Relaxed point defects in TiAl2La2SrO9 (P3c1)

Each is one defect in a periodic cell, named by the atoms that it adds and removes. Nearby atoms may have rearranged, and its site needn't be the most stable one. Unless it was free, the lattice is the bulk crystal's, which may come from another functional.

One interstitial Ag atom (AgAl16La16O72Sr8Ti8, charge +1), loosely relaxed in r2SCAN:
121
Lattice="5.4181 -9.3844 0 10.8362 0 0 0 0 13.2551" pbc="T T T"
Ti 5.43 -9.348 0.032
Ti 8.059 -4.717 0.036
Ti 2.76 -4.717 0.05
Ti 5.413 -0.114 0.079
O 6.729 -5.586 1.047
O 5.269 -7.777 1.108
Sr 8.139 -7.823 1.143
O 10.704 -7.846 1.105
O 2.505 -3.122 1.146
O 8.031 -3.121 1.123
O 4.03 -0.94 1.051
O 9.43 -0.821 1.093
Sr 13.526 -7.853 1.151
O 12.288 -5.662 1.212
O 4.112 -5.384 1.18
Sr 5.424 -3.16 1.166
O 1.378 -0.661 1.227
O 6.78 -0.747 1.21
O 9.384 -5.486 1.345
Sr 10.859 -2.684 1.554
Al 5.42 -6.254 2.249
Al 10.84 -6.299 2.298
Al 2.735 -1.552 2.279
Al 8.097 -1.559 2.281
O 6.733 -7.165 3.282
O 5.62 -4.727 3.346
La 13.533 -4.71 3.323
O 3.997 -2.495 3.301
O 2.956 -0.015 3.34
La 5.396 -9.275 3.381
O 12.107 -7.198 3.352
O 4.038 -6.91 3.378
La 8.134 -4.71 3.353
O 11.034 -4.682 3.36
O 9.378 -2.445 3.397
O 6.733 -2.218 3.394
La 5.43 -0.005 3.359
O 8.295 -0.016 3.363
O 9.493 -6.927 3.458
O 1.335 -2.142 3.473
Al 8.141 -7.835 4.384
Al 13.539 -7.826 4.391
Al 5.417 -3.144 4.376
Al 10.836 -3.135 4.466
O 6.814 -8.75 5.398
O 4.124 -4.066 5.435
O 12.255 -8.769 5.462
O 14.96 -8.449 5.508
O 7.927 -6.282 5.485
La 10.836 -6.275 5.51
O 13.348 -6.27 5.474
La 5.424 -6.246 5.515
O 9.544 -4.077 5.462
O 6.816 -3.788 5.527
O 12.241 -3.772 5.544
La 2.717 -1.563 5.511
O 5.226 -1.589 5.483
La 8.121 -1.58 5.511
O 10.625 -1.586 5.519
O 9.508 -8.507 5.55
Ti 2.723 -4.703 6.663
Ti 8.124 -4.711 6.676
Ti 5.424 -0.015 6.662
Ti 10.84 -0.009 6.668
O 10.989 -7.806 7.712
O 4.081 -5.612 7.687
O 9.486 -5.602 7.71
O 8.272 -3.122 7.748
Sr 10.847 -3.142 7.742
O 1.39 -0.891 7.659
O 6.768 -0.92 7.732
O 5.582 -7.817 7.761
Sr 8.141 -7.85 7.756
Sr 13.556 -7.838 7.751
O 6.737 -5.409 7.806
O 12.166 -5.4 7.804
Sr 5.435 -3.169 7.754
O 2.883 -3.126 7.755
O 4.054 -0.725 7.842
O 9.438 -0.688 7.769
Al 10.844 -6.282 8.815
Al 5.423 -6.278 8.874
Al 2.701 -1.584 8.86
Al 8.15 -1.59 8.857
O 12.212 -2.439 9.841
O 9.543 -7.236 9.876
O 14.967 -7.173 9.922
O 12.24 -7.004 9.945
La 13.549 -4.713 9.921
O 6.839 -2.492 9.948
O 9.554 -2.191 9.927
La 5.451 -0.172 9.882
La 10.842 -0.026 9.915
O 6.805 -6.911 10.031
O 10.677 -4.77 9.988
O 5.217 -4.736 9.969
La 8.144 -4.719 9.953
O 4.069 -2.254 10.049
O 2.492 -0.053 9.969
O 7.981 -0.065 9.959
Al 10.842 -3.099 10.898
Al 8.101 -7.874 10.98
Al 13.595 -7.875 10.968
Al 5.423 -3.183 11.023
La 10.834 -6.771 11.827
O 12.351 -3.887 11.897
O 9.48 -8.793 12.009
O 14.901 -8.723 12.038
O 9.264 -3.677 11.959
O 12.226 -8.608 12.137
La 5.399 -6.279 12.104
O 8.372 -6.293 12.108
O 13.678 -6.289 12.097
O 6.698 -4.124 12.064
La 2.681 -1.619 12.114
O 5.617 -1.638 12.13
La 8.154 -1.553 12.116
O 11 -1.589 12.121
O 6.775 -8.498 12.171
O 4.086 -3.836 12.205
Ag 10.791 -4.594 13.196

One interstitial Ag atom (AgAl16La16O72Sr8Ti8, charge +3), loosely relaxed in r2SCAN:
121
Lattice="5.4181 -9.3844 0 10.8362 0 0 0 0 13.2551" pbc="T T T"
Ti 2.722 -4.692 0.022
Ti 8.149 -4.627 0.011
Ti 5.499 -0.035 0.015
Sr 8.589 -7.53 0.714
O 4.198 -5.428 1.037
O 9.665 -5.411 1.007
O 1.534 -0.796 1.027
O 6.925 -0.783 1.008
O 6.888 -5.612 1.13
Sr 5.43 -3.128 1.118
Sr 10.858 -3.149 1.148
O 4.166 -0.881 1.141
O 5.336 -7.771 1.181
O 10.905 -7.837 1.175
Sr 13.541 -7.82 1.154
O 12.309 -5.577 1.168
O 8.082 -3.153 1.193
O 2.667 -3.139 1.175
O 9.585 -0.893 1.182
Ag 6.834 -8.577 2.187
Al 5.372 -6.157 2.245
Al 2.764 -1.653 2.247
Al 8.066 -1.605 2.228
Al 10.882 -6.228 2.258
O 8.265 -9.356 3.277
La 10.887 -9.364 3.317
O 13.515 -9.373 3.3
O 9.395 -6.874 3.318
O 5.528 -4.675 3.304
La 8.148 -4.697 3.322
O 10.944 -4.668 3.295
O 6.65 -2.189 3.31
O 12.08 -7.072 3.433
O 6.691 -7.035 3.412
O 3.987 -6.876 3.365
La 13.524 -4.706 3.35
O 3.942 -2.407 3.431
O 9.318 -2.428 3.446
O 1.265 -2.172 3.365
La 10.383 -0.316 3.657
Al 13.493 -7.786 4.415
Al 10.831 -3.194 4.417
Al 5.406 -3.132 4.38
Al 8.166 -7.79 4.473
O 6.821 -8.793 5.441
O 9.544 -8.539 5.416
O 6.86 -3.822 5.423
O 12.276 -3.826 5.438
O 12.239 -8.741 5.487
O 14.902 -8.525 5.494
O 7.96 -6.315 5.54
La 10.849 -6.26 5.527
O 13.423 -6.288 5.548
O 4.155 -4.075 5.488
O 9.572 -4.124 5.48
La 2.689 -1.591 5.535
O 5.313 -1.612 5.54
La 5.359 -6.251 5.556
O 10.652 -1.662 5.594
La 7.98 -1.616 5.622
Ti 8.115 -4.709 6.674
Ti 13.538 -4.692 6.686
Ti 5.396 -0.002 6.679
Ti 10.831 -0.004 6.73
O 5.509 -7.758 7.702
O 10.908 -7.753 7.683
O 12.094 -5.36 7.748
O 2.787 -3.06 7.703
O 8.208 -3.06 7.69
O 3.957 -0.665 7.749
Sr 8.125 -7.809 7.782
Sr 13.526 -7.818 7.775
O 4.009 -5.545 7.815
O 9.416 -5.536 7.805
O 6.672 -5.361 7.754
Sr 5.398 -3.125 7.784
Sr 10.821 -3.134 7.784
O 1.293 -0.851 7.813
O 6.718 -0.847 7.808
O 9.392 -0.661 7.788
Al 5.421 -6.252 8.886
Al 10.839 -6.253 8.854
Al 2.716 -1.563 8.879
Al 8.137 -1.561 8.889
La 5.433 -9.373 9.91
La 10.852 -9.365 9.934
O 9.606 -7.19 9.937
O 6.85 -6.931 9.923
O 12.274 -6.92 9.916
La 2.729 -4.679 9.937
La 8.142 -4.698 9.926
O 4.151 -2.223 9.925
O 9.58 -2.217 9.933
O 4.197 -7.203 9.989
O 5.298 -4.741 10.024
O 10.713 -4.739 10.014
O 1.487 -2.491 9.994
O 6.906 -2.505 9.981
O 8.012 -0.052 10.032
O 2.568 -0.045 10.009
Al 8.145 -7.812 10.945
Al 13.553 -7.81 10.98
Al 5.425 -3.129 10.987
Al 10.849 -3.127 10.985
O 8.306 -6.189 11.994
La 10.945 -6.214 12.027
O 5.557 -1.546 12.048
O 9.457 -8.704 12.077
O 6.716 -8.428 12.146
O 12.145 -8.449 12.087
La 5.457 -6.231 12.098
O 13.677 -6.228 12.057
O 3.984 -3.737 12.091
O 9.398 -3.701 12.089
La 2.78 -1.555 12.068
La 8.097 -1.586 12.064
O 10.984 -1.535 12.077
O 14.819 -8.683 12.172
O 6.688 -3.988 12.161
O 12.097 -3.997 12.16
Ti 10.768 -0.053 13.179

One interstitial Ag atom (AgAl16La16O72Sr8Ti8, charge -1), loosely relaxed in r2SCAN:
121
Lattice="5.4181 -9.3844 0 10.8362 0 0 0 0 13.2551" pbc="T T T"
Ti 2.721 -4.688 0.012
Ti 8.13 -4.686 0.022
Ti 0.007 -0.008 0.01
Ti 5.415 0.001 0.028
O 5.374 -7.709 0.923
O 10.717 -7.737 1.027
O 2.586 -3.028 1
O 9.496 -0.871 1.037
Sr 8.122 -7.803 1.116
Sr 13.559 -7.824 1.07
O 12.199 -5.511 1.11
O 9.52 -5.359 1.144
Sr 5.406 -3.104 1.111
O 7.988 -3.054 1.051
Sr 10.838 -3.13 1.111
O 4.039 -0.809 1.105
O 6.778 -5.468 1.163
O 4.114 -5.324 1.183
O 1.388 -0.654 1.199
O 6.793 -0.678 1.186
Al 5.434 -6.268 2.198
Al 10.847 -6.263 2.196
Al 2.71 -1.567 2.23
Al 8.147 -1.572 2.202
O 4.145 -7.152 3.125
O 6.734 -7.195 3.237
O 12.177 -7.189 3.243
La 8.026 -4.611 3.237
O 4.032 -2.484 3.211
O 9.448 -2.491 3.225
O 8.426 -0.098 3.244
O 9.431 -6.98 3.26
O 10.922 -4.728 3.325
La 2.716 -4.637 3.268
O 1.369 -2.327 3.324
O 6.777 -2.305 3.348
La 0.065 -0.014 3.28
La 5.373 -0.027 3.306
O 5.522 -4.777 3.443
O 2.84 -0.086 3.424
Al 13.682 -7.908 4.101
Al 8.097 -7.837 4.342
Al 10.834 -3.097 4.329
Al 5.373 -3.094 4.395
O 12.26 -9.086 5.122
O 13.916 -6.031 5.066
La 10.376 -6.01 5.285
O 7.955 -6.152 5.355
O 5.164 -1.501 5.393
O 10.737 -1.517 5.38
O 6.802 -8.601 5.491
O 14.906 -8.486 5.494
O 9.519 -8.37 5.52
La 5.388 -6.253 5.477
O 9.418 -3.851 5.453
O 12.127 -3.88 5.519
O 4.054 -3.814 5.523
La 8.161 -1.579 5.469
O 6.735 -3.729 5.571
La 2.75 -1.63 5.561
Ag 12.499 -7.233 6.1
Ti 10.882 -9.289 6.634
Ti 13.485 -4.778 6.635
Ti 0.017 0 6.644
Ti 8.011 -4.628 6.708
O 4.022 -5.668 7.698
O 9.428 -5.567 7.673
O 6.667 -5.451 7.724
Sr 5.345 -3.069 7.734
O 1.355 -0.912 7.669
O 4.01 -0.767 7.719
O 6.816 -0.847 7.671
Sr 8.159 -7.836 7.765
O 2.789 -3.146 7.813
O 8.196 -3.144 7.85
Sr 10.838 -3.145 7.771
O 9.469 -0.797 7.769
O 5.513 -7.873 7.857
O 12.124 -5.281 8.012
O 10.77 -7.917 8.095
Sr 13.797 -7.973 8.179
Al 2.719 -1.567 8.84
Al 5.417 -6.245 8.885
Al 10.819 -6.244 8.904
Al 8.11 -1.579 8.887
La 10.799 -9.377 9.927
O 7.993 -9.348 9.88
O 5.242 -4.664 9.888
La 13.519 -4.664 9.893
O 6.818 -6.841 10.012
La 8.13 -4.695 9.957
O 10.597 -4.671 9.978
O 1.395 -2.383 9.964
O 6.81 -2.402 9.966
O 4.077 -2.18 10.025
O 9.5 -2.182 10.044
La 0.08 -0.067 9.969
O 7.963 -0.028 10.01
O 4.171 -7.113 10.066
O 9.511 -7 10.072
O 12.239 -6.875 10.103
Al 8.123 -7.81 10.997
Al 5.41 -3.131 10.98
Al 10.828 -3.132 11.005
Al 13.544 -7.82 11.094
O 9.421 -8.761 12.041
O 6.735 -8.565 12.032
O 6.712 -4.07 12.03
O 12.135 -4.088 12.027
O 14.842 -8.791 12.058
O 12.154 -8.523 12.143
La 5.431 -6.252 12.101
La 10.823 -6.253 12.108
O 4.028 -3.828 12.093
O 9.425 -3.805 12.124
La 2.727 -1.569 12.106
La 8.107 -1.564 12.106
O 11.036 -1.624 12.147
O 8.216 -6.314 12.207
O 13.73 -6.321 12.213
O 5.562 -1.62 12.172

One interstitial Ag atom (AgAl16La16O72Sr8Ti8, atomic moments summing to 0.9 μB), loosely relaxed in r2SCAN:
121
Lattice="5.4181 -9.3844 0 10.8362 0 0 0 0 13.2551" pbc="T T T"
Ti 2.719 -4.689 0.01
Ti 8.128 -4.686 0.011
Ti 0.003 -0.003 0.018
Ti 5.412 0 0.024
O 5.313 -7.729 0.985
O 10.696 -7.734 1.008
O 2.577 -3.036 1.008
Sr 8.113 -7.807 1.107
Sr 13.545 -7.812 1.107
O 12.207 -5.526 1.106
O 9.53 -5.334 1.127
Sr 5.393 -3.102 1.105
O 7.975 -3.054 1.053
Sr 10.837 -3.116 1.105
O 9.498 -0.865 1.068
O 4.062 -0.834 1.113
O 6.785 -5.509 1.152
O 4.113 -5.322 1.179
O 6.809 -0.65 1.173
O 1.395 -0.641 1.183
Al 5.409 -6.267 2.212
Al 10.826 -6.252 2.153
Al 2.704 -1.564 2.226
Al 8.13 -1.546 2.204
O 14.883 -7.012 3.229
O 9.375 -6.931 3.227
La 8.009 -4.589 3.223
O 3.984 -2.523 3.247
O 9.412 -2.467 3.242
La 5.419 -9.382 3.278
La 10.822 -9.383 3.309
O 6.667 -7.228 3.262
O 12.082 -7.173 3.259
O 10.932 -4.699 3.301
La 13.538 -4.687 3.274
O 1.329 -2.271 3.307
O 6.742 -2.261 3.323
O 8.363 -0.046 3.291
O 5.552 -4.764 3.411
O 2.865 -0.073 3.402
Al 8.079 -7.838 4.329
Al 13.577 -7.849 4.255
Al 10.828 -3.077 4.321
Al 5.391 -3.113 4.366
O 13.601 -6.17 5.217
La 10.387 -6.025 5.164
O 12.303 -8.888 5.253
O 7.954 -6.165 5.333
O 9.466 -3.879 5.44
O 5.194 -1.528 5.365
O 10.714 -1.508 5.369
O 6.842 -8.649 5.492
O 14.949 -8.456 5.532
O 9.544 -8.374 5.486
La 5.352 -6.259 5.471
O 4.122 -3.938 5.486
O 12.187 -3.798 5.498
O 6.787 -3.707 5.534
La 2.723 -1.601 5.489
La 8.153 -1.545 5.464
Ag 12.231 -7.1 6.584
Ti 2.711 -4.663 6.642
Ti 0.062 -0.027 6.633
Ti 5.41 -0.035 6.631
Ti 8.044 -4.653 6.677
O 9.453 -5.599 7.649
Sr 8.171 -7.834 7.746
O 4.04 -5.689 7.691
O 6.686 -5.459 7.697
Sr 5.4 -3.101 7.748
O 1.377 -0.961 7.652
O 6.819 -0.896 7.665
O 3.997 -0.778 7.721
O 2.862 -3.153 7.829
O 8.216 -3.175 7.844
Sr 10.826 -3.151 7.753
O 9.493 -0.836 7.75
O 5.576 -7.899 7.865
O 12.121 -5.297 7.926
O 10.835 -7.903 8.023
Sr 13.967 -8.045 8.123
Al 2.728 -1.576 8.849
Al 5.45 -6.249 8.877
Al 10.809 -6.231 8.922
Al 8.131 -1.601 8.881
O 7.973 -9.358 9.882
La 10.834 -9.382 9.936
La 2.71 -4.692 9.904
O 5.251 -4.668 9.884
O 9.543 -7.061 10.043
O 6.85 -6.825 10.005
La 8.13 -4.692 9.958
O 10.606 -4.677 9.96
O 1.416 -2.416 9.955
O 6.834 -2.423 9.967
O 4.104 -2.161 10.024
O 9.521 -2.185 10.035
La 0.097 -0.082 9.99
O 7.976 -0.029 9.978
O 4.202 -7.133 10.054
O 12.267 -6.859 10.056
Al 8.13 -7.812 10.995
Al 5.417 -3.131 10.983
Al 10.836 -3.138 11.001
Al 13.553 -7.823 11.069
O 9.409 -8.786 12.035
O 6.717 -8.52 12.049
O 6.705 -4.085 12.031
O 12.13 -4.097 12.025
O 14.834 -8.8 12.06
O 12.138 -8.51 12.107
La 5.432 -6.259 12.107
La 10.833 -6.258 12.107
O 4.02 -3.819 12.083
O 9.418 -3.791 12.111
La 2.736 -1.578 12.113
La 8.117 -1.562 12.109
O 11.046 -1.613 12.14
O 8.261 -6.305 12.183
O 13.74 -6.316 12.191
O 5.585 -1.617 12.164

One interstitial Ag atom (AgAl16La16O72Sr8Ti8, charge +2, atomic moments summing to 0.9 μB), loosely relaxed in r2SCAN:
121
Lattice="5.4181 -9.3844 0 10.8362 0 0 0 0 13.2551" pbc="T T T"
Ti 5.428 -9.335 0.033
Ti 2.814 -4.699 0.043
Ti 8.018 -4.717 0.029
Ag 10.82 -4.646 0.001
Ti 5.413 -0.11 0.079
O 4.025 -0.939 1.045
O 10.701 -7.853 1.111
Sr 13.524 -7.853 1.146
O 5.267 -7.77 1.111
Sr 8.141 -7.833 1.145
O 6.736 -5.586 1.051
O 2.505 -3.129 1.144
O 8.025 -3.129 1.128
O 9.42 -0.817 1.078
O 12.231 -5.65 1.164
O 4.096 -5.393 1.19
Sr 5.424 -3.138 1.186
O 6.776 -0.753 1.207
O 1.378 -0.656 1.224
O 9.439 -5.466 1.3
Sr 10.852 -2.653 1.547
Al 5.419 -6.26 2.263
Al 10.836 -6.314 2.318
Al 8.096 -1.554 2.282
Al 2.734 -1.548 2.282
O 6.729 -7.165 3.286
O 12.122 -7.179 3.33
O 5.623 -4.721 3.338
La 13.529 -4.695 3.343
O 4.001 -2.489 3.299
O 2.952 -0.012 3.338
La 5.396 -9.275 3.392
O 4.044 -6.908 3.39
O 9.477 -6.911 3.436
La 8.129 -4.687 3.37
O 11.034 -4.681 3.353
O 9.379 -2.438 3.393
O 6.736 -2.217 3.395
La 5.427 -0.014 3.363
O 8.295 -0.011 3.356
O 1.338 -2.147 3.469
Al 8.139 -7.83 4.381
Al 13.539 -7.824 4.386
Al 5.417 -3.144 4.379
Al 10.837 -3.133 4.463
O 12.246 -8.763 5.445
O 6.815 -8.748 5.408
O 4.12 -4.069 5.429
O 9.511 -8.5 5.538
O 14.951 -8.463 5.515
La 5.422 -6.251 5.519
O 7.928 -6.278 5.484
La 10.836 -6.275 5.517
O 13.347 -6.271 5.477
O 9.542 -4.074 5.456
O 6.817 -3.791 5.522
O 12.241 -3.777 5.54
La 2.713 -1.56 5.514
O 5.226 -1.59 5.484
La 8.125 -1.572 5.514
O 10.631 -1.585 5.519
Ti 2.723 -4.703 6.663
Ti 8.123 -4.71 6.671
Ti 5.421 -0.013 6.656
Ti 10.842 -0.014 6.674
Sr 8.138 -7.853 7.747
O 10.988 -7.804 7.703
Sr 13.559 -7.846 7.744
O 4.079 -5.605 7.698
O 9.487 -5.6 7.706
Sr 5.433 -3.167 7.746
O 8.271 -3.124 7.747
Sr 10.846 -3.147 7.738
O 1.384 -0.899 7.675
O 6.776 -0.909 7.725
O 5.578 -7.815 7.757
O 6.744 -5.404 7.818
O 12.166 -5.402 7.804
O 2.878 -3.127 7.753
O 4.05 -0.722 7.839
O 9.452 -0.706 7.794
Al 10.842 -6.288 8.803
Al 5.425 -6.278 8.869
Al 2.701 -1.591 8.864
Al 8.147 -1.599 8.86
O 9.534 -7.242 9.866
O 14.969 -7.174 9.921
O 12.242 -7.017 9.935
La 8.155 -4.724 9.931
La 13.545 -4.727 9.9
O 6.827 -2.49 9.933
O 12.227 -2.478 9.867
La 5.456 -0.182 9.87
La 10.833 -0.032 9.914
O 6.801 -6.916 10.028
O 10.673 -4.788 9.989
O 5.214 -4.742 9.986
O 4.067 -2.252 10.047
O 9.523 -2.243 9.965
O 2.478 -0.063 9.977
O 7.996 -0.077 9.97
Al 10.845 -3.109 10.908
Al 8.096 -7.877 10.972
Al 13.597 -7.876 10.966
Al 5.424 -3.169 11.005
La 10.826 -6.786 11.796
O 9.475 -8.791 12.004
O 14.905 -8.702 12.04
O 12.257 -3.921 11.962
O 12.233 -8.608 12.138
La 5.402 -6.307 12.072
O 8.366 -6.275 12.099
O 13.685 -6.271 12.086
O 6.731 -4.087 12.052
O 9.391 -3.71 12.059
La 2.676 -1.579 12.114
O 5.62 -1.637 12.126
O 11.011 -1.56 12.104
La 8.153 -1.545 12.121
O 6.778 -8.479 12.178
O 4.075 -3.822 12.198
